Relaxed crystal structures

BeAlPTe (R3m), relaxed in HSE06:
{"group": "R3m", "cell": {"a": 3.924, "c": 19.244}, "sites": [["Al", "3a", 0, 0, 0], ["Te", "3a", 0, 0, 0.1389], ["Be", "3a", 0, 0, 0.518], ["P", "3a", 0, 0, 0.6296]]}

BeAlPTe (R3m), relaxed in HSE06:
{"group": "R3m", "cell": {"a": 3.926, "c": 38.423}, "sites": [["Al", "3a", 0, 0, 0], ["Te", "3a", 0, 0, 0.0696], ["Be", "3a", 0, 0, 0.7586], ["Te", "3a", 0, 0, 0.8209], ["Be", "3a", 0, 0, 0.5106], ["P", "3a", 0, 0, 0.5664], ["Al", "3a", 0, 0, 0.2519], ["P", "3a", 0, 0, 0.3149]]}

AlSi2P (R3m), relaxed in HSE06:
{"group": "R3m", "cell": {"a": 3.854, "c": 19.089}, "sites": [["Al", "3a", 0, 0, 0], ["Si", "3a", 0, 0, 0.1294], ["Si", "3a", 0, 0, 0.5036], ["P", "3a", 0, 0, 0.623]]}

AlSi2P (R3m), relaxed in HSE06:
{"group": "R3m", "cell": {"a": 3.858, "c": 37.99}, "sites": [["Al", "3a", 0, 0, 0], ["Si", "3a", 0, 0, 0.0649], ["Si", "3a", 0, 0, 0.7522], ["Si", "3a", 0, 0, 0.8143], ["Si", "3a", 0, 0, 0.5014], ["P", "3a", 0, 0, 0.5613], ["Al", "3a", 0, 0, 0.2497], ["P", "3a", 0, 0, 0.3113]]}

AlBP2 (I-42d), relaxed in HSE06:
{"group": "I-42d", "cell": {"a": 5.08, "c": 9.661}, "sites": [["Al", "4a", 0, 0, 0], ["B", "4b", 0, 0, 0.5], ["P", "8d", 0.3082, 0.25, 0.125]]}

Al3AsP2 (I-4m2), relaxed in HSE06:
{"group": "I-4m2", "cell": {"a": 3.925, "c": 16.589}, "sites": [["As", "2a", 0, 0, 0], ["Al", "4f", 0, 0.5, 0.0872], ["P", "4e", 0, 0, 0.3313], ["Al", "2d", 0, 0.5, 0.75]]}

Al5AsP4 (I-4), relaxed in HSE06:
{"group": "I-4", "cell": {"a": 8.721, "c": 5.517}, "sites": [["As", "2a", 0, 0, 0], ["P", "8g", 0.4002, 0.1983, 0.0001], ["Al", "8g", 0.2042, 0.1024, 0.2573], ["Al", "2c", 0, 0.5, 0.25]]}
